Relaxed point defects in Ba2ZnO3 (C2/c)

Each is one defect in a periodic cell, named by the atoms that it adds and removes. Nearby atoms may have rearranged, and its site needn't be the most stable one. Unless it was free, the lattice is the bulk crystal's, which may come from another functional.

One interstitial Se atom (Ba24O36SeZn12, charge -2), loosely relaxed in r2SCAN:
73
Lattice="-8.7738 -5.6872 -0.0266 -8.7738 5.6872 -0.0266 0.7608 0 -12.5618" pbc="T T T"
O -3.751 -1.132 -12.215
O -9.549 -0.992 -12.195
O -6.563 4.591 -12.23
Ba -6.483 -1.099 -11.693
Ba -12.414 -0.929 -11.715
Ba -0.906 -1.004 -11.635
O -6.345 -3.811 -11.101
Se -3.111 1.909 -11.007
O -9.295 2.066 -10.954
Ba -9.007 -3.199 -10.682
Ba -12.431 2.322 -10.671
Zn -15.341 0.017 -10.637
Zn -9.463 0.134 -10.568
Ba -6.656 2.47 -10.629
Zn -3.921 -0.288 -10.278
O -5.147 -1.727 -9.579
O -14.017 -0.914 -9.46
O -8.122 -0.864 -9.515
O -8.19 5.635 -9.528
O -11.064 -0.016 -9.435
O -2.307 -1.054 -9.346
O -5.237 0.833 -9.209
Zn -6.827 0.14 -8.398
Zn -1.039 0.114 -8.386
Ba -6.648 -3.283 -8.285
Zn -12.686 0.046 -8.335
Ba -9.927 2.411 -8.245
Ba -3.774 2.509 -8.065
O -9.886 -3.652 -7.99
O -12.853 1.916 -7.856
O -7.413 2.053 -7.899
Ba -9.66 -1.08 -7.3
Ba -4.012 -1.105 -7.28
Ba -6.917 4.571 -7.303
O -6.816 -1.036 -6.768
O -9.647 4.675 -6.751
O -12.58 -1.02 -6.677
O -6.99 -4.508 -5.877
O -9.964 1.175 -5.852
O -4.091 1.208 -5.83
Ba -9.771 -4.429 -5.397
Ba -12.71 1.251 -5.357
Ba -6.94 1.275 -5.418
O -9.526 -1.885 -4.635
O -3.679 -1.88 -4.624
O -6.575 3.793 -4.648
Ba -12.728 -2.263 -4.41
Ba -6.908 -2.278 -4.434
Ba -9.84 3.427 -4.429
Zn -15.637 0.015 -4.325
Zn -9.817 0.022 -4.27
Zn -3.978 0.022 -4.286
O -17.317 -0.016 -3.288
O -5.698 -0.023 -3.278
O -11.44 0.023 -3.17
O -14.386 1.107 -3.231
O -2.693 1.098 -3.191
O -8.562 1.161 -3.207
Zn -13.114 0.019 -2.16
Zn -7.35 0.014 -2.148
Zn -1.385 0.047 -2.102
Ba -4.336 -2.305 -1.969
Ba -7.284 3.428 -1.968
Ba -10.239 -2.276 -1.911
O -13.41 -1.892 -1.777
O -7.585 -1.894 -1.772
O -10.5 3.835 -1.754
Ba -4.481 1.153 -1.211
Ba -7.258 -4.459 -1.055
Ba -10.186 1.296 -0.986
O -9.865 -4.499 -0.566
O -12.945 1.211 -0.608
O -7.184 1.18 -0.547

One interstitial Se atom (Ba24O36SeZn12), loosely relaxed in r2SCAN:
73
Lattice="-8.7738 -5.6872 -0.0266 -8.7738 5.6872 -0.0266 0.7608 0 -12.5618" pbc="T T T"
O -3.699 -1.124 -12.093
O -9.923 -1.049 -12.148
O -6.712 4.549 -12.086
Ba -12.443 -1.198 -11.656
Ba -9.474 4.487 -11.644
Ba -6.362 -1.102 -11.445
Ba -9.409 -3.309 -10.861
O -9.207 1.92 -10.912
O -3.316 1.955 -10.897
O -6.122 -3.794 -10.824
Ba -12.332 2.295 -10.694
Ba -6.589 2.372 -10.634
Zn -15.288 0.003 -10.503
Zn -9.525 0.008 -10.549
Zn -3.532 0.05 -10.492
O -8.176 -1.033 -9.502
O -16.955 0.002 -9.487
O -14.038 -1.102 -9.424
O -2.316 -1.073 -9.419
O -11.13 0.044 -9.402
O -5.194 0.111 -9.374
Zn -12.792 0.036 -8.363
Zn -6.915 0.048 -8.394
Zn -1.051 0.06 -8.366
Ba -6.935 -3.386 -8.295
Ba -3.929 2.357 -8.253
Ba -9.843 2.346 -8.239
O -10.085 -3.718 -8.027
O -7.251 1.94 -7.997
O -13.067 1.953 -7.982
Ba -9.827 -1.17 -7.297
Ba -3.96 -1.166 -7.273
Ba -6.935 4.497 -7.265
O -12.637 -1.114 -6.755
O -6.776 -1.117 -6.839
O -9.719 4.6 -6.774
O -7.125 -4.609 -5.933
O -9.964 1.132 -5.887
O -4.21 1.144 -5.879
Ba -9.866 -4.471 -5.38
Ba -12.693 1.166 -5.393
Ba -6.977 1.187 -5.438
Ba -6.809 -2.394 -4.669
O -9.532 -1.908 -4.683
O -3.744 -1.927 -4.657
O -6.697 3.752 -4.653
Ba -12.889 -2.322 -4.478
Ba -9.836 3.398 -4.438
Zn -15.719 -0.003 -4.312
Zn -9.794 -0.011 -4.262
Zn -4.043 -0.013 -4.286
O -14.369 1.002 -3.27
O -8.577 -5.644 -3.162
O -5.711 -0.121 -3.206
O -11.437 0.022 -3.178
O -2.778 1.029 -3.199
O -8.586 1.271 -3.246
Zn -7.237 0.444 -2.157
Zn -13.098 -0.021 -2.131
Zn -1.466 -0.031 -2.083
Ba -10.536 -2.396 -2.013
Ba -4.217 -2.358 -1.97
Ba -7.345 3.478 -1.962
O -13.439 -1.931 -1.765
Se -7.469 -1.853 -1.788
O -10.409 3.714 -1.745
Ba -10.17 1.13 -0.957
Ba -15.902 0.997 -0.931
Ba -4.372 1.148 -0.917
O -8.504 -2.608 -0.512
O -13.037 1.133 -0.525
O -1.667 0.991 -0.444
O -7.147 1.298 -0.439

One interstitial Se atom (Ba24O36SeZn12, charge +2), loosely relaxed in r2SCAN:
73
Lattice="-8.7738 -5.6872 -0.0266 -8.7738 5.6872 -0.0266 0.7608 0 -12.5618" pbc="T T T"
O -9.778 -1.097 -12.193
O -3.696 -1.045 -12.108
O -6.737 4.608 -12.124
Ba -12.451 -1.114 -11.71
Ba -6.327 -1.047 -11.652
Ba -9.54 4.57 -11.72
Ba -8.736 -3.272 -11.16
O -6.135 -3.75 -10.947
O -9.247 1.941 -10.933
O -2.613 1.618 -10.832
Ba -12.333 2.263 -10.679
Ba -6.737 2.398 -10.666
Zn -9.49 -0.019 -10.556
Zn -15.318 0.046 -10.54
Zn -3.609 -0.123 -10.382
Se -11.128 -3.014 -9.454
O -8.104 -1.015 -9.529
O -11.13 0.061 -9.458
O -8.263 -5.389 -9.449
O -2.354 -1.267 -9.432
O -14.156 -1.016 -9.384
O -5.221 0.296 -9.436
Zn -1.101 -0.124 -8.478
Zn -12.768 -0.02 -8.357
Zn -6.94 0.046 -8.373
Ba -6.745 -3.29 -8.225
Ba -9.931 2.263 -8.232
O -2.108 1.607 -8.029
O -13.012 1.941 -7.98
O -7.352 1.937 -7.943
Ba -4.751 2.417 -7.724
Ba -9.809 -1.11 -7.201
Ba -3.94 -1.117 -7.169
Ba -7.156 4.642 -7.234
O -6.748 -1.08 -6.762
O -9.787 4.642 -6.778
O -12.48 -1.097 -6.722
O -7.154 -4.502 -5.89
O -9.966 1.095 -5.85
O -4.265 1.101 -5.683
Ba -12.768 1.175 -5.387
Ba -9.93 -4.472 -5.34
Ba -7.023 1.151 -5.261
O -6.642 3.752 -4.719
O -9.52 -1.922 -4.649
O -3.721 -1.936 -4.59
Ba -6.906 -2.323 -4.375
Ba -9.89 3.356 -4.4
Ba -12.819 -2.292 -4.336
Zn -15.706 -0.019 -4.326
Zn -9.865 -0.018 -4.225
Zn -4.025 -0.041 -4.145
O -8.613 5.641 -3.301
O -11.51 -0.024 -3.176
O -14.428 1.044 -3.242
O -8.591 1.043 -3.11
O -2.737 1.113 -3.15
O -5.633 -0.046 -3.025
Zn -1.448 -0.04 -2.154
Zn -13.156 -0.019 -2.126
Ba -10.198 -2.291 -2.02
Zn -7.313 -0.021 -2.026
Ba -4.358 -2.33 -1.925
Ba -7.343 3.362 -1.946
O -13.5 -1.924 -1.704
O -10.525 3.752 -1.736
O -7.603 -1.936 -1.604
Ba -7.223 -4.536 -1.064
Ba -10.249 1.176 -0.967
Ba -4.317 1.213 -0.984
O -9.985 -4.585 -0.643
O -13.053 1.094 -0.502
O -7.093 1.183 -0.435

One interstitial Se atom (Ba24O36SeZn12, charge -1, atomic moments summing to 0.9 μB), loosely relaxed in r2SCAN:
73
Lattice="-8.7738 -5.6872 -0.0266 -8.7738 5.6872 -0.0266 0.7608 0 -12.5618" pbc="T T T"
O -3.729 -1.141 -12.222
O -9.542 -0.998 -12.193
O -6.621 4.608 -12.195
Ba -6.508 -1.082 -11.726
Ba -12.415 -0.921 -11.728
Ba -9.575 4.663 -11.679
O -6.286 -3.773 -11.037
Se -3.166 1.946 -10.966
O -9.234 2.055 -10.959
Ba -9.04 -3.21 -10.682
Ba -12.389 2.334 -10.69
Ba -6.614 2.45 -10.655
Zn -15.318 0.042 -10.599
Zn -9.456 0.128 -10.573
Zn -3.77 -0.284 -10.397
O -5.147 -1.631 -9.576
O -8.179 -5.653 -9.492
O -14.022 -0.953 -9.454
O -8.147 -0.902 -9.5
O -11.08 0.069 -9.466
O -2.275 -1.102 -9.379
O -5.257 0.539 -9.239
Zn -12.701 0.054 -8.356
Zn -1.059 0.115 -8.386
Zn -6.925 0.124 -8.345
Ba -6.709 -3.274 -8.231
Ba -9.867 2.398 -8.246
Ba -3.909 2.465 -8.059
O -9.999 -3.665 -7.977
O -12.918 1.932 -7.9
O -7.283 2.056 -7.947
Ba -9.742 -1.107 -7.292
Ba -3.963 -1.123 -7.258
Ba -6.935 4.588 -7.285
O -9.665 4.66 -6.765
O -12.54 -1.035 -6.711
O -6.833 -1.046 -6.745
O -7.003 -4.5 -5.878
O -9.945 1.181 -5.873
O -4.111 1.193 -5.827
Ba -9.79 -4.443 -5.39
Ba -12.723 1.243 -5.374
Ba -6.931 1.271 -5.391
O -6.574 3.804 -4.652
O -9.554 -1.888 -4.634
O -3.667 -1.884 -4.63
Ba -12.731 -2.254 -4.405
Ba -6.931 -2.277 -4.409
Ba -9.825 3.427 -4.431
Zn -15.64 0.026 -4.318
Zn -9.821 0.027 -4.281
Zn -3.972 0.015 -4.278
O -17.308 0.003 -3.272
O -5.686 -0.019 -3.267
O -11.452 0.045 -3.19
O -14.39 1.122 -3.229
O -2.693 1.101 -3.19
O -8.562 1.159 -3.211
Zn -13.117 0.033 -2.164
Zn -7.338 0.028 -2.152
Zn -1.383 0.053 -2.101
Ba -4.326 -2.302 -1.981
Ba -7.273 3.441 -1.966
Ba -10.235 -2.267 -1.918
O -13.406 -1.879 -1.774
O -7.592 -1.878 -1.756
O -10.477 3.835 -1.754
Ba -4.461 1.165 -1.203
Ba -7.251 -4.444 -1.033
Ba -10.179 1.283 -1.006
O -9.879 -4.487 -0.554
O -12.938 1.22 -0.595
O -7.171 1.188 -0.546

One interstitial Se atom (Ba24O36SeZn12, charge +1, atomic moments summing to 0.8 μB), loosely relaxed in r2SCAN:
73
Lattice="-8.7738 -5.6872 -0.0266 -8.7738 5.6872 -0.0266 0.7608 0 -12.5618" pbc="T T T"
O -9.703 -1.061 -12.241
O -3.716 -1.073 -12.094
O -6.714 4.604 -12.133
Ba -12.587 -0.978 -11.827
Ba -9.55 4.584 -11.674
Ba -6.365 -1.057 -11.644
Ba -8.779 -3.301 -11.087
O -6.135 -3.754 -10.94
O -2.56 1.48 -10.877
O -9.234 1.948 -10.92
Ba -12.326 2.291 -10.655
Zn -9.522 -0.026 -10.571
Ba -6.703 2.397 -10.639
Zn -15.35 0.048 -10.533
Zn -3.593 -0.143 -10.357
Se -11.316 -2.762 -9.8
O -8.272 -5.493 -9.455
O -8.134 -1.015 -9.513
O -2.343 -1.266 -9.375
O -14.177 -1.005 -9.389
O -11.147 0.082 -9.436
O -5.237 0.239 -9.445
Zn -12.806 -0.009 -8.367
Zn -6.943 0.032 -8.364
Zn -1.158 0.006 -8.403
Ba -6.796 -3.316 -8.201
Ba -9.881 2.262 -8.214
O -13.042 1.959 -7.988
O -7.287 1.931 -7.942
O -10.64 -3.974 -7.797
Ba -4.604 2.353 -7.738
Ba -9.88 -1.257 -7.272
Ba -3.926 -1.134 -7.154
Ba -7.132 4.584 -7.246
O -6.731 -1.111 -6.766
O -9.753 4.572 -6.756
O -12.562 -1.078 -6.719
O -7.136 -4.532 -5.886
O -9.974 1.069 -5.873
O -4.299 1.081 -5.655
Ba -12.765 1.188 -5.402
Ba -9.913 -4.508 -5.329
Ba -7.022 1.144 -5.29
O -6.651 3.734 -4.688
O -9.522 -1.946 -4.647
O -3.712 -1.932 -4.573
Ba -6.917 -2.335 -4.384
Ba -9.883 3.331 -4.407
Ba -12.829 -2.313 -4.335
Zn -15.703 -0.033 -4.329
Zn -9.857 -0.04 -4.264
Zn -4.025 -0.042 -4.123
O -14.438 1.072 -3.259
O -11.503 -0.032 -3.204
O -8.579 5.608 -3.248
O -8.595 1.03 -3.122
O -2.745 1.105 -3.114
O -5.639 -0.029 -3.023
Zn -13.148 0.029 -2.179
Zn -1.439 -0.035 -2.133
Ba -10.19 -2.286 -2.009
Zn -7.312 -0.015 -2.027
Ba -7.35 3.357 -1.957
Ba -4.359 -2.294 -1.914
O -13.507 -1.885 -1.736
O -10.52 3.765 -1.722
O -7.584 -1.934 -1.628
Ba -7.247 -4.517 -1.07
Ba -10.244 1.211 -0.965
Ba -4.323 1.221 -0.944
O -9.945 -4.568 -0.633
O -13.018 1.171 -0.56
O -7.085 1.179 -0.43
